Relaxed structures from a DFT study of Ge (Fd-3m); in tension along [110]

They can include metastable forms, forms that only their symmetry keeps from distorting, and reference structures, such as a clean host or a free molecule. Many lattices were held, and may come from another functional.

The crystal (Ge), relaxed in r2SCAN with its tensile strain held at 1% and its other strains free:
{"group": "Imma", "cell": {"a": 4.017, "b": 4.057, "c": 5.661}, "sites": [["Ge", "4e", 0, 0.25, 0.8756]]}

The crystal (Ge), relaxed in r2SCAN with its tensile strain held at 2.5% and its other strains free:
{"group": "Imma", "cell": {"a": 4.016, "b": 4.117, "c": 5.631}, "sites": [["Ge", "4e", 0, 0.25, 0.8765]]}

The crystal (Ge), relaxed in r2SCAN with its tensile strain held at 5% and its other strains free:
{"group": "Imma", "cell": {"a": 4.015, "b": 4.218, "c": 5.581}, "sites": [["Ge", "4e", 0, 0.25, 0.878]]}

The crystal (Ge), relaxed in r2SCAN with its tensile strain held at 7.5% and its other strains free:
{"group": "Imma", "cell": {"a": 4.014, "b": 4.318, "c": 5.527}, "sites": [["Ge", "4e", 0, 0.25, 0.8795]]}

The crystal (Ge), relaxed in r2SCAN with its tensile strain held at 10% and its other strains free:
{"group": "Imma", "cell": {"a": 4.015, "b": 4.419, "c": 5.468}, "sites": [["Ge", "4e", 0, 0.25, 0.8811]]}

The crystal (Ge), relaxed in r2SCAN with its tensile strain held at 12.5% and its other strains free:
{"group": "Imma", "cell": {"a": 4.017, "b": 4.519, "c": 5.407}, "sites": [["Ge", "4e", 0, 0.25, 0.8826]]}

The crystal (Ge), relaxed in r2SCAN with its tensile strain held at 15% and its other strains free:
{"group": "Imma", "cell": {"a": 4.021, "b": 4.62, "c": 5.331}, "sites": [["Ge", "4e", 0, 0.25, 0.8843]]}

The crystal (Ge), relaxed in r2SCAN with its tensile strain held at 17.5% and its other strains free:
{"group": "Imma", "cell": {"a": 4.025, "b": 4.72, "c": 5.25}, "sites": [["Ge", "4e", 0, 0.25, 0.8863]]}

The crystal (Ge), relaxed in r2SCAN with its tensile strain held at 22.5% and its other strains free:
{"group": "Imma", "cell": {"a": 4.024, "b": 4.921, "c": 5.022}, "sites": [["Ge", "4e", 0, 0.25, 0.8917]]}

The crystal (Ge), relaxed in r2SCAN with its tensile strain held at 27.5% and its other strains free:
{"group": "Imma", "cell": {"a": 4.021, "b": 5.122, "c": 4.755}, "sites": [["Ge", "4e", 0, 0.25, 0.5999]]}

The crystal (Ge), relaxed in r2SCAN with its tensile strain held at 30% and its other strains free:
{"group": "Imma", "cell": {"a": 4.013, "b": 5.222, "c": 4.615}, "sites": [["Ge", "4e", 0, 0.25, 0.9052]]}

The crystal (Ge), relaxed in r2SCAN with its tensile strain held at 20% and its other strains free:
{"group": "Imma", "cell": {"a": 4.024, "b": 4.82, "c": 5.138}, "sites": [["Ge", "4e", 0, 0.25, 0.889]]}

The crystal (Ge), relaxed in r2SCAN with its tensile strain held at 25% and its other strains free:
{"group": "Imma", "cell": {"a": 4.024, "b": 5.021, "c": 4.898}, "sites": [["Ge", "4e", 0, 0.25, 0.8954]]}

The crystal (Ge), relaxed in PBEsol with its tensile strain held at 1% and its other strains free:
{"group": "Imma", "cell": {"a": 4.012, "b": 4.053, "c": 5.651}, "sites": [["Ge", "4e", 0, 0.25, 0.8757]]}

The crystal (Ge), relaxed in PBEsol with its tensile strain held at 2.5% and its other strains free:
{"group": "Imma", "cell": {"a": 4.011, "b": 4.113, "c": 5.619}, "sites": [["Ge", "4e", 0, 0.25, 0.8767]]}

The crystal (Ge), relaxed in PBEsol with its tensile strain held at 5% and its other strains free:
{"group": "Imma", "cell": {"a": 4.01, "b": 4.214, "c": 5.567}, "sites": [["Ge", "4e", 0, 0.25, 0.8784]]}

The crystal (Ge), relaxed in PBEsol with its tensile strain held at 7.5% and its other strains free:
{"group": "Imma", "cell": {"a": 4.009, "b": 4.314, "c": 5.508}, "sites": [["Ge", "4e", 0, 0.25, 0.8801]]}

The crystal (Ge), relaxed in PBEsol with its tensile strain held at 10% and its other strains free:
{"group": "Imma", "cell": {"a": 4.008, "b": 4.414, "c": 5.436}, "sites": [["Ge", "4e", 0, 0.25, 0.8822]]}

The crystal (Ge), relaxed in PBEsol with its tensile strain held at 12.5% and its other strains free:
{"group": "Imma", "cell": {"a": 4.006, "b": 4.515, "c": 5.345}, "sites": [["Ge", "4e", 0, 0.25, 0.8846]]}

The crystal (Ge), relaxed in PBEsol with its tensile strain held at 15% and its other strains free:
{"group": "Imma", "cell": {"a": 4.007, "b": 4.615, "c": 5.242}, "sites": [["Ge", "4e", 0, 0.25, 0.8873]]}

The crystal (Ge), relaxed in PBEsol with its tensile strain held at 20% and its other strains free:
{"group": "Imma", "cell": {"a": 4.012, "b": 4.816, "c": 4.952}, "sites": [["Ge", "4e", 0, 0.25, 0.8948]]}

The crystal (Ge), relaxed in PBEsol with its tensile strain held at 17.5% and its other strains free:
{"group": "Imma", "cell": {"a": 4.01, "b": 4.715, "c": 5.112}, "sites": [["Ge", "4e", 0, 0.25, 0.8906]]}

The crystal (Ge), relaxed in RPBE with its tensile strain held at 1% and its other strains free:
{"group": "Imma", "cell": {"a": 4.112, "b": 4.155, "c": 5.797}, "sites": [["Ge", "4e", 0, 0.25, 0.8756]]}

The crystal (Ge), relaxed in RPBE with its tensile strain held at 2.5% and its other strains free:
{"group": "Imma", "cell": {"a": 4.11, "b": 4.217, "c": 5.77}, "sites": [["Ge", "4e", 0, 0.25, 0.8766]]}

The crystal (Ge), relaxed in RPBE with its tensile strain held at 5% and its other strains free:
{"group": "Imma", "cell": {"a": 4.111, "b": 4.32, "c": 5.72}, "sites": [["Ge", "4e", 0, 0.25, 0.8779]]}

The crystal (Ge), relaxed in RPBE with its tensile strain held at 7.5% and its other strains free:
{"group": "Imma", "cell": {"a": 4.113, "b": 4.422, "c": 5.672}, "sites": [["Ge", "4e", 0, 0.25, 0.8792]]}

The crystal (Ge), relaxed in RPBE with its tensile strain held at 10% and its other strains free:
{"group": "Imma", "cell": {"a": 4.113, "b": 4.525, "c": 5.622}, "sites": [["Ge", "4e", 0, 0.25, 0.8809]]}

The crystal (Ge), relaxed in RPBE with its tensile strain held at 12.5% and its other strains free:
{"group": "Imma", "cell": {"a": 4.116, "b": 4.628, "c": 5.559}, "sites": [["Ge", "4e", 0, 0.25, 0.8823]]}

The crystal (Ge), relaxed in RPBE with its tensile strain held at 15% and its other strains free:
{"group": "Imma", "cell": {"a": 4.122, "b": 4.731, "c": 5.495}, "sites": [["Ge", "4e", 0, 0.25, 0.8836]]}

The crystal (Ge), relaxed in RPBE with its tensile strain held at 17.5% and its other strains free:
{"group": "Imma", "cell": {"a": 4.126, "b": 4.834, "c": 5.416}, "sites": [["Ge", "4e", 0, 0.25, 0.8854]]}

The crystal (Ge), relaxed in RPBE with its tensile strain held at 20% and its other strains free:
{"group": "Imma", "cell": {"a": 4.13, "b": 4.937, "c": 5.297}, "sites": [["Ge", "4e", 0, 0.25, 0.888]]}

The crystal (Ge), relaxed in RPBE with its tensile strain held at 22.5% and its other strains free:
{"group": "Imma", "cell": {"a": 4.13, "b": 5.04, "c": 5.182}, "sites": [["Ge", "4e", 0, 0.25, 0.8903]]}

The crystal (Ge), relaxed in RPBE with its tensile strain held at 27.5% and its other strains free:
{"group": "Imma", "cell": {"a": 4.117, "b": 5.245, "c": 4.88}, "sites": [["Ge", "4e", 0, 0.25, 0.8991]]}

The crystal (Ge), relaxed in RPBE with its tensile strain held at 25% and its other strains free:
{"group": "Imma", "cell": {"a": 4.123, "b": 5.142, "c": 5.038}, "sites": [["Ge", "4e", 0, 0.25, 0.8945]]}
